Relaxed structures: Im-3m V(110) on Fm-3m Cs2GeF6(110)

8 cells of V(110) on 1 of Cs2GeF6(110), with [001] along [1-10]; the film is strained by +4.9% and +4.9% in the plane and −7.7% along its normal. The learned potential PET-MAD placed the film on the substrate, for up to three pairs of terminations. DFT then relaxed up to 6 Å on each side of the interface, with the rest of the substrate held and the rest of the film rigid, and the same atoms of each slab alone.

The interface (Cs12F36Ge6V48), relaxed in r2SCAN+rVV10:
102
Lattice="6.248 0 0 0 8.8361 0 0 0 43.2" pbc="T T F"
F 1.801 4.42 6.644
F 4.445 4.424 6.644
Ge 3.123 4.421 7.849
Cs 0.003 2.293 7.867
F 3.124 2.612 7.896
F 3.121 6.228 7.901
Cs 0.002 6.547 7.878
F 1.851 4.418 9.165
F 4.396 4.419 9.166
F 1.265 0 9.703
F 4.981 0.001 9.702
Ge 0.001 0.002 10.995
F 6.247 1.806 10.986
Cs 3.125 2.222 10.994
Cs 3.126 6.615 10.996
F 6.247 7.032 10.982
F 1.282 0 12.271
F 4.966 0 12.271
F 1.842 4.418 12.832
F 4.406 4.418 12.832
Cs 0 2.209 14.114
F 3.124 2.605 14.114
Ge 3.124 4.418 14.114
F 3.124 6.231 14.114
Cs 0 6.627 14.114
F 1.842 4.418 15.395
F 4.406 4.418 15.395
F 1.282 0 15.956
F 4.966 0 15.956
Ge 0 0 17.238
F 0 1.813 17.238
Cs 3.124 2.209 17.238
Cs 3.124 6.627 17.238
F 0 7.023 17.238
F 1.282 0 18.519
F 4.966 0 18.519
F 1.842 4.418 19.08
F 4.406 4.418 19.08
Cs 6.246 2.207 20.384
F 3.123 2.615 20.355
Ge 3.123 4.421 20.354
F 3.123 6.229 20.351
Cs 6.245 6.634 20.392
F 1.843 4.422 21.631
F 4.4 4.422 21.633
F 1.277 8.833 22.274
F 4.934 8.835 22.276
Ge 6.229 0.011 23.53
F 6.23 1.796 23.522
Cs 3.105 2.255 23.503
Cs 3.109 6.589 23.516
F 6.228 7.064 23.569
F 1.273 0.028 24.838
F 4.937 0.029 24.84
V 1.693 0.069 26.949
V 4.496 0.078 26.946
V 6.211 2.422 27.012
V 6.215 6.529 27.015
V 3.09 2.34 27.105
V 1.518 4.475 27.067
V 4.66 4.476 27.067
V 3.091 6.613 27.12
V 6.215 0.063 28.756
V 3.09 0.063 28.902
V 1.496 2.255 28.872
V 4.682 2.256 28.868
V 3.086 4.481 28.927
V 6.213 4.479 28.924
V 1.495 6.704 28.871
V 4.684 6.704 28.871
V 1.514 0.064 30.828
V 4.66 0.062 30.828
V 3.088 2.272 30.854
V 6.21 2.261 30.86
V 1.522 4.479 30.876
V 4.651 4.48 30.876
V 3.086 6.689 30.853
V 6.211 6.7 30.859
V 3.084 0.063 32.764
V 6.208 0.063 32.764
V 1.522 2.272 32.764
V 4.646 2.272 32.764
V 3.084 4.481 32.764
V 6.208 4.481 32.764
V 1.522 6.69 32.764
V 4.646 6.69 32.764
V 1.519 0.06 34.749
V 4.643 0.06 34.749
V 3.081 2.269 34.749
V 6.205 2.269 34.749
V 1.519 4.478 34.749
V 4.643 4.478 34.749
V 3.081 6.687 34.749
V 6.205 6.687 34.749
V 3.078 0.055 36.549
V 6.202 0.055 36.549
V 1.516 2.264 36.549
V 4.64 2.264 36.549
V 3.078 4.473 36.549
V 6.202 4.473 36.549
V 1.516 6.682 36.549
V 4.64 6.682 36.549

The strained slab of Im-3m V(110) alone (V48), relaxed in r2SCAN+rVV10:
48
Lattice="6.248 0 0 0 8.8361 0 0 0 23.04" pbc="T T F"
V 1.508 0.069 6.788
V 4.633 0.069 6.788
V 3.07 2.278 6.788
V 6.194 2.279 6.788
V 1.508 4.487 6.789
V 4.633 4.487 6.789
V 3.07 6.697 6.788
V 6.194 6.696 6.788
V 3.072 0.069 8.6
V 6.196 0.069 8.6
V 1.51 2.278 8.6
V 4.633 2.278 8.6
V 3.072 4.487 8.6
V 6.196 4.487 8.6
V 1.51 6.696 8.599
V 4.633 6.696 8.6
V 1.512 0.07 10.591
V 4.635 0.07 10.591
V 3.073 2.28 10.59
V 6.197 2.279 10.59
V 1.512 4.488 10.59
V 4.635 4.488 10.59
V 3.073 6.697 10.59
V 6.197 6.698 10.59
V 3.074 0.072 12.486
V 6.198 0.072 12.486
V 1.512 2.281 12.486
V 4.636 2.281 12.486
V 3.074 4.49 12.486
V 6.198 4.49 12.486
V 1.512 6.699 12.486
V 4.636 6.699 12.486
V 1.509 0.069 14.471
V 4.633 0.069 14.471
V 3.071 2.278 14.471
V 6.195 2.278 14.471
V 1.509 4.487 14.471
V 4.633 4.487 14.471
V 3.071 6.697 14.471
V 6.195 6.697 14.471
V 3.067 0.065 16.27
V 6.191 0.065 16.27
V 1.506 2.274 16.27
V 4.63 2.274 16.27
V 3.067 4.483 16.27
V 6.191 4.483 16.27
V 1.506 6.692 16.27
V 4.63 6.692 16.27
